Relaxed structures from a DFT study of one Ag atom on free-standing monolayer h-BN with a divacancy

They can include metastable forms and reference structures, such as a clean host or a free molecule. Learned potentials proposed many of the starting structures, and made any amorphous part.

A slab (35 B and 35 N atoms), relaxed in r2SCAN+rVV10:
70
Lattice="14.9964 0 0 -7.4982 12.9873 0 0 0 14" pbc="T T F"
B 1.966 0.368 7.014
B 4.398 0.356 7.016
B 6.882 0.356 7.001
B 9.375 0.36 6.984
B 11.886 0.375 6.98
N 1.847 1.75 7.01
N -0.661 1.821 6.992
N 4.365 1.788 7.013
N 6.864 1.799 7
N 9.356 1.804 6.983
N 11.841 1.816 6.979
B 0.559 2.475 7
B 3.114 2.506 7.011
B 5.621 2.521 7.007
B 8.118 2.523 6.992
B 10.612 2.526 6.982
B 13.112 2.497 6.986
N 0.616 3.944 7
N 3.113 3.944 7.008
N -1.886 3.966 6.989
N 5.615 3.962 7.006
N 8.112 3.969 6.995
N 10.609 3.973 6.987
B -0.634 4.669 6.996
B 1.856 4.669 7.003
B 4.364 4.68 7.007
B 6.867 4.687 7.002
B 9.367 4.687 6.994
B 11.868 4.679 6.991
N -3.126 6.128 7
N -0.624 6.122 6.999
N 1.874 6.119 7.001
N 4.373 6.128 7.004
N 6.869 6.135 7.005
N 9.367 6.135 7.002
B -1.87 6.838 7.002
B 0.624 6.842 7
B 8.12 6.85 7.006
B 10.625 6.84 7.005
B 3.121 6.85 7.001
B 5.622 6.858 7.004
N -4.367 8.289 7.014
N -1.867 8.286 7.009
N 0.63 8.288 7
N 3.131 8.296 6.996
N 5.634 8.31 7.002
N 8.127 8.304 7.011
B -3.109 8.998 7.015
B -0.615 9.007 7.005
B 1.88 9.017 6.995
B 4.378 9.037 6.996
B 6.88 9.028 7.006
B 9.384 8.991 7.015
N -3.107 10.446 7.019
N -5.596 10.458 7.019
N -0.617 10.452 7.005
N 1.88 10.458 6.99
N 4.385 10.473 6.99
N 6.901 10.504 7.004
B 8.157 11.092 7.011
B -4.336 11.156 7.021
B -1.855 11.172 7.012
B 0.636 11.179 6.995
B 3.132 11.193 6.986
B 5.629 11.257 6.992
N -4.362 12.596 7.02
N -1.869 12.615 7.012
N 0.623 12.621 6.992
N 3.115 12.628 6.98
N 5.586 12.64 6.984

A slab (35 B and 35 N atoms), relaxed in r2SCAN+rVV10:
70
Lattice="14.9964 0 0 -7.4982 12.9873 0 0 0 14" pbc="T T F"
B 1.803 0.135 0.016
B 4.369 0.333 0.019
B 6.863 0.357 0.019
B 9.349 0.377 0.017
B 11.827 0.424 0.016
N 1.804 1.631 0.017
N 4.343 1.771 0.02
N 6.842 1.803 0.019
N 9.327 1.821 0.016
N 11.794 1.846 0.013
N -0.715 1.88 0.005
B 0.592 2.414 0.013
B 3.063 2.432 0.018
B 5.589 2.516 0.019
B 8.082 2.539 0.017
B 13.042 2.529 0.01
B 10.561 2.559 0.014
N 0.603 3.901 0.013
N 3.09 3.903 0.017
N -1.905 3.977 0.01
N 5.596 3.963 0.018
N 8.089 3.986 0.015
N 10.583 3.996 0.011
B 1.854 4.641 0.015
B -0.634 4.656 0.011
B 4.342 4.668 0.017
B 6.843 4.705 0.015
B 9.338 4.715 0.012
B 11.844 4.699 0.01
N -3.13 6.137 0.009
N -0.617 6.106 0.012
N 1.877 6.101 0.015
N 4.372 6.132 0.016
N 6.862 6.156 0.013
N 9.355 6.157 0.01
B -1.864 6.834 0.011
B 0.635 6.832 0.014
B 3.127 6.85 0.015
B 5.625 6.889 0.014
B 8.111 6.886 0.011
B 10.618 6.861 0.009
N -4.36 8.3 0.009
N -1.85 8.276 0.011
N 0.649 8.281 0.014
N 3.151 8.307 0.015
N 8.134 8.337 0.01
N 5.661 8.356 0.014
B -3.096 8.995 0.011
B -0.6 9.002 0.013
B 1.897 9.018 0.015
B 9.392 9.034 0.01
B 4.404 9.058 0.015
B 6.922 9.115 0.012
N -3.078 10.433 0.013
N -0.596 10.447 0.015
N -5.577 10.473 0.012
N 1.9 10.465 0.016
N 4.419 10.511 0.016
N 6.986 10.606 0.013
B -4.311 11.145 0.014
B -1.842 11.167 0.016
B 0.646 11.181 0.016
B 3.147 11.204 0.016
B 5.701 11.264 0.016
B 8.281 11.355 0.013
N -4.362 12.577 0.017
N -1.872 12.61 0.018
N 0.616 12.626 0.018
N 3.099 12.645 0.017
N 5.51 12.663 0.02

A slab (35 B and 35 N atoms), relaxed in r2SCAN+rVV10:
70
Lattice="14.9964 0 0 -7.4982 12.9873 0 0 0 14" pbc="T T F"
B 1.806 0.075 0.01
B 4.372 0.317 0.009
B 6.864 0.356 0.009
B 9.353 0.391 0.009
B 11.84 0.473 0.008
N -0.886 1.576 0.008
N 1.749 1.56 0.011
N 4.312 1.755 0.011
N 6.813 1.804 0.01
N 9.29 1.834 0.008
N 11.728 1.878 0.006
B 0.472 2.241 0.009
B 3.016 2.395 0.011
B 5.556 2.512 0.011
B 8.047 2.549 0.009
B 13.001 2.484 0.006
B 10.509 2.582 0.006
N 0.536 3.779 0.008
N -1.928 3.93 0.006
N 3.051 3.869 0.011
N 5.563 3.964 0.011
N 8.056 3.998 0.009
N 10.547 4.012 0.006
B -0.658 4.6 0.007
B 1.799 4.573 0.009
B 4.306 4.661 0.011
B 6.811 4.717 0.01
B 9.306 4.731 0.008
B 11.828 4.679 0.006
N -3.135 6.118 0.006
N -0.621 6.064 0.007
N 1.859 6.063 0.009
N 4.355 6.135 0.011
N 6.84 6.174 0.011
N 9.335 6.171 0.008
B -1.861 6.807 0.007
B 0.629 6.806 0.008
B 3.113 6.852 0.01
B 5.607 6.914 0.011
B 8.093 6.907 0.01
B 10.614 6.852 0.007
N -4.353 8.289 0.008
N -1.836 8.253 0.007
N 0.663 8.267 0.008
N 3.17 8.333 0.009
N 5.665 8.398 0.011
N 8.127 8.362 0.01
B -3.08 8.975 0.007
B -0.585 8.987 0.008
B 1.911 9.027 0.009
B 9.402 9.03 0.009
B 4.43 9.13 0.01
B 6.924 9.165 0.01
N -3.054 10.412 0.007
N -0.575 10.437 0.008
N -5.552 10.462 0.009
N 1.929 10.48 0.009
N 4.486 10.62 0.01
N 7.013 10.68 0.01
B -4.283 11.122 0.008
B -1.822 11.154 0.008
B 0.665 11.183 0.009
B 3.178 11.244 0.009
B 5.786 11.445 0.01
B 8.329 11.373 0.01
N -4.346 12.551 0.009
N -1.864 12.599 0.008
N 0.624 12.63 0.009
N 3.123 12.679 0.009
N 5.683 12.954 0.009

A slab (1 Ag, 35 B and 35 N atoms, net moment 1 μB), relaxed in r2SCAN+rVV10:
71
Lattice="14.9964 0 0 -7.4982 12.9873 0 0 0 14" pbc="T T F"
N 5.63 3.968 6.546
B 4.382 4.694 6.525
N 1.872 6.144 6.504
N 4.374 6.132 6.479
N 6.876 6.126 6.536
B 5.624 6.844 6.513
B 0.618 6.862 6.537
B 3.121 6.855 6.48
N 0.613 8.303 6.529
N 3.112 8.292 6.491
B 1.864 9.02 6.528
B 6.875 0.363 6.647
N 6.879 1.804 6.626
B 5.635 2.528 6.608
B 8.134 2.522 6.642
N 3.133 3.982 6.579
N 8.129 3.964 6.606
B 1.882 4.709 6.586
B 6.881 4.684 6.554
B 9.38 4.681 6.639
N -3.128 6.137 6.645
N -0.632 6.146 6.597
N 9.375 6.126 6.616
B 8.125 6.841 6.593
B -1.882 6.861 6.617
B 10.621 6.851 6.641
N -1.886 8.306 6.616
N 5.615 8.281 6.555
B -0.635 9.024 6.586
B 4.36 9.001 6.562
N -0.639 10.466 6.615
N 1.859 10.46 6.582
B 0.614 11.185 6.612
N 0.619 12.626 6.643
B 4.385 0.372 6.749
B 9.369 0.358 6.705
N 4.383 1.811 6.675
N 9.379 1.801 6.711
B 3.146 2.55 6.692
N 0.637 4.009 6.702
N 10.627 3.964 6.713
B -0.629 4.707 6.698
B 11.872 4.693 6.712
N -4.379 8.296 6.676
N 8.121 8.284 6.653
B -3.133 9.022 6.679
B 6.862 8.986 6.665
B 9.368 9.003 6.733
N 4.345 10.43 6.671
N -3.139 10.469 6.737
B -1.883 11.188 6.683
B 3.107 11.177 6.675
N -1.877 12.63 6.686
B 10.636 2.517 6.777
N -1.877 3.988 6.786
N 6.856 10.417 6.835
N 3.107 12.617 6.768
N 1.904 1.841 6.867
N 11.879 1.799 6.918
B 0.636 2.587 6.916
N -5.631 10.449 6.885
B 5.577 11.141 6.884
B -4.38 11.186 6.857
N -4.367 12.638 6.897
B 11.863 0.346 6.956
B 1.947 0.421 7.042
B 13.129 2.539 6.972
B 8.105 11.089 7.025
N -0.598 1.965 7.197
N 5.498 12.52 7.168
Ag 14.966 0.013 7.521

A slab (35 B and 35 N atoms), relaxed in r2SCAN+rVV10:
70
Lattice="14.9964 0 0 -7.4982 12.9873 0 0 0 14" pbc="T T F"
B 1.806 0.135 6.992
B 4.372 0.333 6.973
B 6.866 0.357 6.96
B 9.352 0.377 6.965
B 11.83 0.424 6.995
N 1.807 1.63 6.999
N 4.346 1.771 6.979
N 6.845 1.803 6.961
N 9.33 1.821 6.956
N 11.798 1.846 6.972
N -0.712 1.88 7.044
B 0.595 2.414 7.013
B 3.066 2.432 6.993
B 5.592 2.516 6.972
B 8.086 2.539 6.957
B 13.046 2.529 6.996
B 10.564 2.558 6.958
N 0.606 3.901 7.005
N 3.093 3.903 6.999
N -1.902 3.977 6.985
N 5.599 3.963 6.979
N 8.093 3.985 6.958
N 10.586 3.996 6.957
B 1.857 4.64 7.002
B -0.63 4.656 6.993
B 4.345 4.668 6.992
B 6.847 4.705 6.971
B 9.342 4.715 6.957
B 11.848 4.699 6.967
N -3.127 6.137 6.963
N -0.613 6.106 6.982
N 1.881 6.101 6.998
N 4.376 6.131 6.997
N 6.865 6.156 6.978
N 9.359 6.157 6.961
B -1.86 6.834 6.969
B 0.638 6.832 6.987
B 3.131 6.85 6.998
B 5.628 6.889 6.991
B 8.115 6.886 6.972
B 10.622 6.861 6.961
N -4.357 8.3 6.963
N -1.846 8.276 6.964
N 0.652 8.281 6.98
N 3.154 8.307 6.996
N 8.137 8.337 6.978
N 5.664 8.356 6.997
B -3.092 8.995 6.962
B -0.596 9.002 6.969
B 1.9 9.018 6.986
B 9.396 9.034 6.972
B 4.408 9.058 6.999
B 6.925 9.115 6.99
N -3.075 10.433 6.963
N -0.593 10.447 6.963
N -5.573 10.473 6.977
N 1.903 10.465 6.979
N 4.423 10.511 7.002
N 6.989 10.606 6.997
B -4.307 11.144 6.972
B -1.838 11.167 6.962
B 0.649 11.18 6.967
B 3.15 11.204 6.989
B 5.705 11.264 7.01
B 8.284 11.355 6.991
N -4.359 12.576 6.978
N -1.869 12.609 6.963
N 0.62 12.626 6.961
N 3.103 12.645 6.982
N 5.514 12.663 7.042
